Relaxed structures from a DFT study of N on O's site next to a vacancy of O in Al2O3 (R-3c)

They can include metastable forms, forms that only their symmetry keeps from distorting, and reference structures, such as a clean host or a free molecule. Many lattices were held, and may come from another functional. Learned potentials proposed many of the starting structures, and made any amorphous part.

A supercell with the defect (32 Al, 1 N and 46 O atoms, charge +1), relaxed in r2SCAN:
79
Lattice="4.7596 8.2438 0 9.5191 0 0 4.7596 -2.7479 -8.6642" pbc="T T T"
Al 9.491 -0.002 -8.458
Al 14.284 -0.001 -8.419
Al 11.893 4.12 -8.406
Al 16.685 4.156 -8.434
O 5.688 -1.371 -7.579
O 10.45 -1.333 -7.605
O 7.857 -0.108 -7.58
O 12.66 -0.072 -7.6
O 10.174 1.508 -7.637
O 8.039 2.768 -7.58
O 10.241 4.015 -7.585
O 15.015 4.088 -7.642
O 12.633 5.613 -7.581
O 17.396 5.635 -7.57
O 14.983 1.51 -7.534
O 12.84 2.714 -7.508
Al 11.748 1.348 -6.819
Al 14.297 5.584 -6.751
Al 7.149 1.375 -6.739
Al 9.53 5.501 -6.74
Al 14.4 2.947 -6.408
Al 7.139 -1.379 -6.262
Al 9.508 2.769 -6.259
Al 11.941 -1.332 -6.217
O 4.088 -1.497 -5.396
O 8.801 -1.479 -5.425
O 6.379 0.106 -5.408
N 11.332 0.201 -5.399
O 8.583 1.383 -5.419
O 6.38 2.641 -5.427
O 11.194 2.674 -5.443
O 8.787 4.234 -5.406
O 13.576 4.228 -5.432
O 10.993 5.49 -5.408
O 15.742 5.498 -5.428
Al 9.581 0.008 -4.617
Al 7.13 4.131 -4.568
Al 11.924 4.11 -4.597
Al 4.873 -0.197 -4.413
Al 7.162 1.365 -4.093
Al 9.53 5.417 -4.084
Al 14.292 5.507 -4.094
Al 11.772 1.332 -3.99
O 8.053 -0.017 -3.26
O 5.468 1.24 -3.31
O 12.657 2.793 -3.33
O 7.853 2.862 -3.254
O 5.68 4.123 -3.259
O 12.638 5.354 -3.258
O 3.359 0 -3.226
O 10.187 1.273 -3.194
O 10.458 4.083 -3.24
O 7.872 5.379 -3.245
O 10.266 6.898 -3.185
O 15.01 6.984 -3.24
Al 4.761 2.739 -2.433
Al 9.488 2.753 -2.38
Al 7.135 6.861 -2.402
Al 11.931 6.851 -2.401
Al 4.756 -0.005 -1.851
Al 9.506 0.004 -1.929
Al 7.123 4.121 -1.932
Al 11.89 4.118 -1.933
O 1.655 -0.114 -1.089
O 6.423 -0.1 -1.09
O 4.021 1.488 -1.086
O 8.785 1.491 -1.072
O 6.207 2.744 -1.106
O 10.978 2.756 -1.072
O 4.017 3.999 -1.118
O 8.788 4.014 -1.09
O 6.416 5.602 -1.068
O 11.182 5.599 -1.075
O 8.587 6.857 -1.057
O 13.355 6.871 -1.087
Al 4.743 5.495 -0.26
Al 9.527 5.483 -0.298
Al 2.365 1.37 -0.236
Al 7.143 1.395 -0.228

A supercell with the defect (32 Al, 1 N and 46 O atoms, charge +1), relaxed in HSE06:
79
Lattice="4.7596 8.2438 0 9.5191 0 0 4.7596 -2.7479 -8.6642" pbc="T T T"
Al 9.489 -0.002 -8.458
Al 14.284 0 -8.418
Al 11.894 4.119 -8.404
Al 16.686 4.157 -8.433
O 5.688 -1.37 -7.579
O 10.45 -1.33 -7.604
O 7.855 -0.108 -7.58
O 12.661 -0.072 -7.599
O 10.172 1.509 -7.638
O 8.039 2.77 -7.58
O 10.241 4.015 -7.584
O 15.015 4.091 -7.644
O 12.632 5.613 -7.581
O 17.396 5.636 -7.568
O 14.984 1.513 -7.535
O 12.842 2.713 -7.506
Al 11.746 1.348 -6.822
Al 14.297 5.588 -6.752
Al 7.149 1.377 -6.742
Al 9.53 5.502 -6.741
Al 14.403 2.952 -6.412
Al 7.138 -1.378 -6.261
Al 9.508 2.77 -6.257
Al 11.942 -1.331 -6.213
O 4.089 -1.497 -5.395
O 8.8 -1.479 -5.426
O 6.379 0.105 -5.407
N 11.334 0.204 -5.398
O 8.581 1.384 -5.42
O 6.378 2.642 -5.429
O 11.193 2.674 -5.443
O 8.787 4.234 -5.406
O 13.577 4.228 -5.433
O 10.992 5.49 -5.408
O 15.742 5.499 -5.427
Al 9.582 0.008 -4.622
Al 7.129 4.13 -4.569
Al 11.925 4.109 -4.599
Al 4.879 -0.203 -4.409
Al 7.162 1.364 -4.091
Al 9.529 5.414 -4.083
Al 14.292 5.507 -4.094
Al 11.771 1.33 -3.986
O 8.054 -0.019 -3.26
O 5.469 1.237 -3.31
O 12.658 2.79 -3.332
O 7.852 2.861 -3.255
O 5.679 4.122 -3.259
O 12.639 5.352 -3.259
O 3.362 -0.003 -3.226
O 10.185 1.273 -3.193
O 10.458 4.082 -3.239
O 7.871 5.378 -3.244
O 10.267 6.894 -3.183
O 15.011 6.985 -3.242
Al 4.761 2.738 -2.435
Al 9.486 2.753 -2.38
Al 11.933 6.85 -2.402
Al 7.136 6.86 -2.403
Al 9.507 0.005 -1.929
Al 7.122 4.121 -1.931
Al 11.89 4.118 -1.932
Al 4.756 -0.005 -1.846
O 1.656 -0.115 -1.09
O 6.424 -0.099 -1.089
O 4.021 1.488 -1.086
O 8.785 1.491 -1.072
O 6.206 2.744 -1.106
O 10.977 2.756 -1.071
O 4.016 3.998 -1.118
O 8.788 4.013 -1.091
O 6.416 5.602 -1.068
O 11.183 5.6 -1.076
O 8.587 6.856 -1.057
O 13.356 6.871 -1.087
Al 4.742 5.495 -0.261
Al 9.528 5.482 -0.301
Al 2.364 1.369 -0.237
Al 7.143 1.396 -0.227

A supercell with the defect (32 Al, 1 N and 46 O atoms, charge +1), relaxed in PBEsol:
79
Lattice="4.7596 8.2438 0 9.5191 0 0 4.7596 -2.7479 -8.6642" pbc="T T T"
Al 9.492 -0.003 -8.454
Al 14.286 -0.002 -8.419
Al 11.893 4.118 -8.404
Al 16.683 4.154 -8.433
O 5.689 -1.372 -7.58
O 10.453 -1.334 -7.603
O 7.856 -0.111 -7.58
O 12.661 -0.075 -7.599
O 10.173 1.509 -7.634
O 8.04 2.768 -7.579
O 10.241 4.011 -7.584
O 15.01 4.085 -7.645
O 12.631 5.612 -7.58
O 17.394 5.634 -7.57
O 14.981 1.509 -7.533
O 12.841 2.713 -7.51
Al 11.755 1.346 -6.821
Al 14.295 5.58 -6.753
Al 7.15 1.374 -6.742
Al 9.529 5.499 -6.742
Al 14.395 2.938 -6.4
Al 7.138 -1.378 -6.259
Al 9.511 2.765 -6.256
Al 11.937 -1.337 -6.218
O 4.085 -1.5 -5.399
O 8.801 -1.48 -5.424
O 6.378 0.11 -5.41
N 11.334 0.199 -5.398
O 8.583 1.382 -5.419
O 6.381 2.637 -5.425
O 11.201 2.669 -5.44
O 8.788 4.233 -5.407
O 13.575 4.229 -5.431
O 10.99 5.491 -5.407
O 15.74 5.495 -5.429
Al 9.583 0.009 -4.619
Al 7.13 4.13 -4.57
Al 11.923 4.114 -4.596
Al 4.862 -0.187 -4.423
Al 7.161 1.365 -4.091
Al 9.529 5.421 -4.082
Al 14.292 5.508 -4.092
Al 11.775 1.339 -3.992
O 8.055 -0.018 -3.263
O 5.466 1.242 -3.31
O 12.657 2.8 -3.326
O 7.852 2.864 -3.254
O 5.68 4.124 -3.257
O 12.637 5.355 -3.258
O 3.358 0.005 -3.227
O 10.184 1.273 -3.196
O 10.459 4.084 -3.241
O 7.87 5.379 -3.245
O 10.26 6.903 -3.184
O 15.009 6.987 -3.241
Al 4.762 2.74 -2.432
Al 9.487 2.755 -2.382
Al 7.136 6.863 -2.405
Al 11.93 6.852 -2.405
Al 4.758 -0.005 -1.852
Al 9.507 0.005 -1.927
Al 7.124 4.122 -1.929
Al 11.892 4.117 -1.931
O 1.655 -0.116 -1.09
O 6.426 -0.1 -1.092
O 4.022 1.49 -1.086
O 8.787 1.492 -1.073
O 6.207 2.743 -1.104
O 10.977 2.756 -1.072
O 4.019 3.999 -1.116
O 8.788 4.012 -1.09
O 6.417 5.603 -1.067
O 11.184 5.601 -1.075
O 8.584 6.858 -1.059
O 13.355 6.872 -1.087
Al 4.742 5.496 -0.262
Al 9.527 5.484 -0.297
Al 2.366 1.368 -0.239
Al 7.145 1.394 -0.23

A supercell with the defect (32 Al, 1 N and 46 O atoms, charge +1), relaxed in RPBE:
79
Lattice="4.7596 8.2438 0 9.5191 0 0 4.7596 -2.7479 -8.6642" pbc="T T T"
Al 9.491 -0.003 -8.454
Al 14.287 -0.003 -8.418
Al 11.894 4.117 -8.403
Al 16.683 4.153 -8.432
O 5.685 -1.374 -7.581
O 10.449 -1.333 -7.601
O 7.858 -0.107 -7.58
O 12.665 -0.071 -7.595
O 10.176 1.504 -7.633
O 8.035 2.767 -7.579
O 10.243 4.015 -7.583
O 15.012 4.085 -7.642
O 12.634 5.607 -7.58
O 17.396 5.63 -7.57
O 14.979 1.502 -7.528
O 12.837 2.71 -7.506
Al 11.756 1.344 -6.817
Al 14.296 5.579 -6.752
Al 7.149 1.375 -6.741
Al 9.528 5.5 -6.743
Al 14.391 2.934 -6.398
Al 7.137 -1.377 -6.259
Al 9.512 2.765 -6.255
Al 11.937 -1.335 -6.217
O 4.083 -1.493 -5.401
O 8.799 -1.476 -5.424
O 6.373 0.107 -5.413
N 11.336 0.197 -5.398
O 8.587 1.382 -5.419
O 6.376 2.639 -5.422
O 11.201 2.671 -5.44
O 8.786 4.23 -5.407
O 13.573 4.223 -5.429
O 10.994 5.491 -5.407
O 15.744 5.496 -5.429
Al 9.587 0.01 -4.623
Al 7.129 4.129 -4.57
Al 11.923 4.113 -4.595
Al 4.859 -0.183 -4.425
Al 7.161 1.364 -4.091
Al 9.529 5.423 -4.083
Al 14.292 5.509 -4.092
Al 11.777 1.338 -3.996
O 8.051 -0.018 -3.263
O 5.464 1.248 -3.316
O 12.662 2.795 -3.331
O 7.854 2.86 -3.254
O 5.677 4.125 -3.256
O 12.639 5.359 -3.258
O 3.354 0.006 -3.23
O 10.188 1.278 -3.198
O 10.456 4.084 -3.241
O 7.873 5.384 -3.246
O 10.262 6.903 -3.187
O 15.012 6.984 -3.242
Al 4.762 2.741 -2.433
Al 9.487 2.755 -2.383
Al 7.136 6.864 -2.405
Al 11.93 6.853 -2.405
Al 4.758 -0.004 -1.853
Al 9.507 0.005 -1.929
Al 7.124 4.122 -1.929
Al 11.892 4.118 -1.932
O 1.653 -0.113 -1.091
O 6.423 -0.095 -1.093
O 4.02 1.486 -1.087
O 8.785 1.488 -1.073
O 6.211 2.742 -1.105
O 10.982 2.757 -1.072
O 4.017 4.002 -1.116
O 8.786 4.016 -1.089
O 6.416 5.599 -1.066
O 11.182 5.597 -1.074
O 8.588 6.857 -1.059
O 13.359 6.872 -1.087
Al 4.742 5.495 -0.261
Al 9.527 5.483 -0.296
Al 2.366 1.367 -0.239
Al 7.145 1.394 -0.229
